Relaxed structures: Imm2 Cu2SnTe3(010) on Fm-3m Cu(111)

2 cells of Cu2SnTe3(010) on 10 of Cu(111), with [100] along [1-21]; the film is strained by +4.5% and +0.5% in the plane and −2.1% along its normal. The learned potential PET-MAD placed the film on the substrate, for up to three pairs of terminations. DFT then relaxed up to 6 Å on each side of the interface, with the rest of the substrate held and the rest of the film rigid, and the same atoms of each slab alone.

The interface (68 Cu, 4 Sn and 12 Te atoms), relaxed in r2SCAN+rVV10:
84
Lattice="0 4.3716 0 -12.6197 0 0 0 0 38.4" pbc="T T F"
Cu -11.357 0.724 7.635
Cu -8.833 0.724 7.635
Cu -6.309 0.724 7.635
Cu -3.785 0.724 7.635
Cu -1.261 0.724 7.635
Cu -10.095 2.909 7.635
Cu -7.571 2.909 7.635
Cu -5.047 2.909 7.635
Cu -2.523 2.909 7.635
Cu 0.001 2.909 7.635
Cu -10.096 1.452 9.663
Cu -7.572 1.452 9.663
Cu -5.048 1.452 9.663
Cu -2.524 1.452 9.663
Cu 0 1.452 9.663
Cu -11.358 3.638 9.663
Cu -8.834 3.638 9.663
Cu -6.31 3.638 9.663
Cu -3.786 3.638 9.663
Cu -1.262 3.638 9.663
Cu -12.615 0.002 11.695
Cu -10.091 0.002 11.695
Cu -7.567 0.002 11.695
Cu -5.043 0.002 11.695
Cu -2.519 0.002 11.695
Cu -11.353 2.188 11.695
Cu -8.829 2.188 11.695
Cu -6.305 2.188 11.695
Cu -3.781 2.188 11.695
Cu -1.257 2.188 11.695
Cu -11.351 0.735 13.741
Cu -8.828 0.727 13.748
Cu -6.308 0.726 13.739
Cu -1.258 0.728 13.736
Cu -12.618 2.918 13.74
Cu -10.092 2.915 13.745
Cu -7.569 2.908 13.746
Cu -5.04 2.915 13.742
Cu -3.777 0.731 13.758
Cu -2.516 2.912 13.751
Cu -7.569 1.433 15.808
Cu -5.051 1.445 15.786
Cu -10.091 1.456 15.787
Cu -2.505 1.452 15.809
Cu -0.001 1.467 15.79
Cu -11.36 3.65 15.775
Cu -8.833 3.625 15.791
Cu -6.303 3.626 15.789
Cu -3.772 3.621 15.787
Cu -1.256 3.658 15.8
Cu -10.079 0.007 17.828
Cu -12.612 0.06 17.822
Cu -6.3 2.127 17.83
Cu -11.305 2.211 17.809
Cu -3.779 2.176 17.84
Cu -1.311 2.205 17.835
Cu -7.611 4.341 17.835
Cu -5.002 4.351 17.815
Cu -2.541 0.013 17.858
Cu -8.846 2.163 17.854
Cu -11.286 0.801 19.852
Cu -4.984 1.391 19.869
Te -0.178 2.995 19.997
Te -6.486 3.572 20.008
Te -10.348 0.89 22.222
Te -4.033 1.306 22.232
Sn -8.443 3.09 22.162
Sn -2.131 3.478 22.161
Cu -11.813 1.048 24.385
Cu -5.505 1.148 24.389
Te -0.55 3.243 24.478
Te -6.86 3.325 24.479
Te -9.998 1.098 26.227
Te -3.688 1.098 26.227
Cu -8.611 3.283 26.357
Cu -2.301 3.283 26.357
Sn -11.586 1.097 28.522
Sn -5.276 1.097 28.522
Te -7.127 3.283 28.502
Te -0.818 3.283 28.502
Cu -9.083 3.275 30.102
Cu -2.773 3.275 30.102
Te -10.11 1.092 30.835
Te -3.801 1.092 30.835

The strained slab of Imm2 Cu2SnTe3(010) alone (8 Cu, 4 Sn and 12 Te atoms), relaxed in r2SCAN+rVV10:
24
Lattice="0 4.3716 0 -12.6197 0 0 0 0 24" pbc="T T F"
Te -6.955 3.282 6.529
Te -0.645 3.282 6.529
Cu -12.247 1.096 7.247
Cu -5.937 1.096 7.246
Te -10.304 1.098 8.847
Te -3.995 1.098 8.847
Sn -8.43 3.284 8.849
Sn -2.121 3.284 8.849
Cu -11.771 1.099 10.997
Cu -5.461 1.099 10.997
Te -6.841 3.284 11.141
Te -0.531 3.284 11.141
Te -10.006 1.098 12.882
Te -3.696 1.098 12.882
Cu -8.619 3.282 13.012
Cu -2.309 3.282 13.012
Sn -11.594 1.096 15.178
Sn -5.284 1.096 15.178
Te -7.136 3.283 15.157
Te -0.826 3.283 15.157
Cu -9.091 3.274 16.758
Cu -2.781 3.274 16.758
Te -10.119 1.091 17.491
Te -3.809 1.091 17.491
